Relaxed crystal structures

Tb4N2Se3 (C2/m), relaxed in r2SCAN:
{"group": "C2/m", "cell": {"a": 13.352, "b": 3.935, "c": 10.287, "beta": 129.52}, "sites": [["Tb", "4i", 0.2433, 0, 0.3599], ["Tb", "4i", 0.4428, 0, 0.1524], ["N", "4i", 0.352, 0, 0.6374], ["Se", "2a", 0, 0, 0], ["Se", "4i", 0.1661, 0, 0.7724]]}

AlTi3N5 (Cm), relaxed in r2SCAN:
{"group": "Cm", "cell": {"a": 9.784, "b": 2.943, "c": 7.424, "beta": 121.65}, "sites": [["Ti", "2a", 0.21, 0, 0.318], ["Ti", "2a", 0.7469, 0, 0.6779], ["Ti", "2a", 0.3887, 0, 0.1036], ["Al", "2a", 0.5652, 0, 0.8751], ["N", "2a", 0.3576, 0, 0.6138], ["N", "2a", 0.5964, 0, 0.3687], ["N", "2a", -0.0254, 0, -0.0133], ["N", "2a", 0.1679, 0, 0.7986], ["N", "2a", 0.7788, 0, 0.1754]]}

Mg2TaWN5 (Cm), relaxed in r2SCAN:
{"group": "Cm", "cell": {"a": 10.518, "b": 3.04, "c": 7.52, "beta": 122.6}, "sites": [["W", "2a", 0.228, 0, 0.32], ["Ta", "2a", 0.7935, 0, 0.7221], ["Mg", "2a", 0.4155, 0, 0.1274], ["Mg", "2a", 0.5924, 0, 0.8862], ["N", "2a", 0.381, 0, 0.6028], ["N", "2a", 0.6315, 0, 0.3879], ["N", "2a", -0.0018, 0, -0.0053], ["N", "2a", 0.209, 0, 0.8007], ["N", "2a", 0.7948, 0, 0.2078]]}

MgAlTa2N5 (Cm), relaxed in r2SCAN:
{"group": "Cm", "cell": {"a": 10.15, "b": 3.047, "c": 7.549, "beta": 122.78}, "sites": [["Ta", "2a", 0.22, 0, 0.305], ["Ta", "2a", 0.7615, 0, 0.6884], ["Al", "2a", 0.4073, 0, 0.1094], ["Mg", "2a", 0.5816, 0, 0.8887], ["N", "2a", 0.3662, 0, 0.6157], ["N", "2a", 0.6072, 0, 0.3792], ["N", "2a", -0.0119, 0, 0.0155], ["N", "2a", 0.202, 0, 0.8171], ["N", "2a", 0.8005, 0, 0.2043]]}

ScHfTi2N5 (Cm), relaxed in r2SCAN:
{"group": "Cm", "cell": {"a": 10.52, "b": 3.074, "c": 7.526, "beta": 121.35}, "sites": [["Ti", "2a", 0.21, 0, 0.322], ["Ti", "2a", 0.7692, 0, 0.6855], ["Hf", "2a", 0.3984, 0, 0.1226], ["Sc", "2a", 0.576, 0, 0.874], ["N", "2a", 0.357, 0, 0.6115], ["N", "2a", 0.6185, 0, 0.3877], ["N", "2a", -0.0142, 0, 0.0012], ["N", "2a", 0.194, 0, 0.8072], ["N", "2a", 0.7907, 0, 0.2004]]}

MgTi2TaN5 (Cm), relaxed in r2SCAN:
{"group": "Cm", "cell": {"a": 10.219, "b": 3.02, "c": 7.511, "beta": 122.29}, "sites": [["Ti", "2a", 0.21, 0, 0.318], ["Ta", "2a", 0.7629, 0, 0.6976], ["Ti", "2a", 0.3983, 0, 0.1292], ["Mg", "2a", 0.5764, 0, 0.893], ["N", "2a", 0.3591, 0, 0.6164], ["N", "2a", 0.6059, 0, 0.3828], ["N", "2a", -0.0245, 0, 0.0118], ["N", "2a", 0.1893, 0, 0.812], ["N", "2a", 0.7932, 0, 0.2057]]}

ScHfTi2N5 (Cm), relaxed in PBEsol:
{"group": "Cm", "cell": {"a": 10.468, "b": 3.059, "c": 7.459, "beta": 121.31}, "sites": [["Ti", "2a", 0.21, 0, 0.322], ["Ti", "2a", 0.775, 0, 0.6908], ["Hf", "2a", 0.401, 0, 0.1266], ["Sc", "2a", 0.5796, 0, 0.8763], ["N", "2a", 0.3609, 0, 0.6138], ["N", "2a", 0.6206, 0, 0.3918], ["N", "2a", -0.0103, 0, 0.0045], ["N", "2a", 0.1976, 0, 0.81], ["N", "2a", 0.7927, 0, 0.2037]]}

ScZrTi2N5 (Cm), relaxed in PBEsol:
{"group": "Cm", "cell": {"a": 10.522, "b": 3.071, "c": 7.449, "beta": 121.3}, "sites": [["Ti", "2a", 0.21, 0, 0.322], ["Ti", "2a", 0.7789, 0, 0.6931], ["Zr", "2a", 0.4023, 0, 0.1291], ["Sc", "2a", 0.5813, 0, 0.8754], ["N", "2a", 0.3625, 0, 0.6138], ["N", "2a", 0.6234, 0, 0.3933], ["N", "2a", -0.0087, 0, 0.0036], ["N", "2a", 0.1991, 0, 0.8093], ["N", "2a", 0.7917, 0, 0.2032]]}

MgTi2TaN5 (Cm), relaxed in PBEsol:
{"group": "Cm", "cell": {"a": 10.198, "b": 3.012, "c": 7.478, "beta": 121.49}, "sites": [["Ti", "2a", 0.21, 0, 0.322], ["Ti", "2a", 0.7626, 0, 0.6822], ["Ta", "2a", 0.3909, 0, 0.1084], ["Mg", "2a", 0.5725, 0, 0.8733], ["N", "2a", 0.3555, 0, 0.6067], ["N", "2a", 0.6071, 0, 0.3785], ["N", "2a", -0.0208, 0, 0.004], ["N", "2a", 0.1967, 0, 0.8103], ["N", "2a", 0.7959, 0, 0.2002]]}

Sc2TiTaN5 (Cm), relaxed in PBEsol:
{"group": "Cm", "cell": {"a": 10.57, "b": 3.068, "c": 7.509, "beta": 121.85}, "sites": [["Ti", "2a", 0.21, 0, 0.322], ["Ta", "2a", 0.7823, 0, 0.7084], ["Sc", "2a", 0.407, 0, 0.148], ["Sc", "2a", 0.5874, 0, 0.8994], ["N", "2a", 0.3699, 0, 0.6265], ["N", "2a", 0.6258, 0, 0.4043], ["N", "2a", -0.0057, 0, 0.0149], ["N", "2a", 0.2003, 0, 0.8181], ["N", "2a", 0.7901, 0, 0.2141]]}

ScHf2TiN5 (Cm), relaxed in PBEsol:
{"group": "Cm", "cell": {"a": 10.572, "b": 3.121, "c": 7.731, "beta": 122.17}, "sites": [["Hf", "2a", 0.21, 0, 0.318], ["Ti", "2a", 0.7635, 0, 0.6862], ["Hf", "2a", 0.3974, 0, 0.1147], ["Sc", "2a", 0.5758, 0, 0.8752], ["N", "2a", 0.3552, 0, 0.6323], ["N", "2a", 0.6115, 0, 0.3932], ["N", "2a", -0.0117, 0, 0.0095], ["N", "2a", 0.189, 0, 0.8105], ["N", "2a", 0.7926, 0, 0.1963]]}

ScHf2TiN5 (Cm), relaxed in r2SCAN:
{"group": "Cm", "cell": {"a": 10.627, "b": 3.137, "c": 7.786, "beta": 122.17}, "sites": [["Hf", "2a", 0.21, 0, 0.318], ["Ti", "2a", 0.7596, 0, 0.6822], ["Hf", "2a", 0.3965, 0, 0.1138], ["Sc", "2a", 0.5742, 0, 0.8745], ["N", "2a", 0.3533, 0, 0.6321], ["N", "2a", 0.611, 0, 0.3923], ["N", "2a", -0.0121, 0, 0.0121], ["N", "2a", 0.188, 0, 0.811], ["N", "2a", 0.7916, 0, 0.1961]]}

ScHf2TiN5 (Cm), relaxed in r2SCAN:
{"group": "Cm", "cell": {"a": 10.695, "b": 4.113, "c": 7.167, "beta": 133.3}, "sites": [["Ti", "2a", 0.2, 0, 0.8], ["Hf", "2a", 0.341, 0, 0.5547], ["Sc", "2a", 0.6942, 0, 0.1057], ["Hf", "2a", 0.5409, 0, 0.3529], ["N", "2a", 0.4272, 0, -0.0591], ["N", "2a", 0.2728, 0, 0.154], ["N", "2a", 0.0928, 0, 0.4426], ["N", "2a", 0.6093, 0, 0.7328], ["N", "2a", 0.787, 0, 0.4698]]}
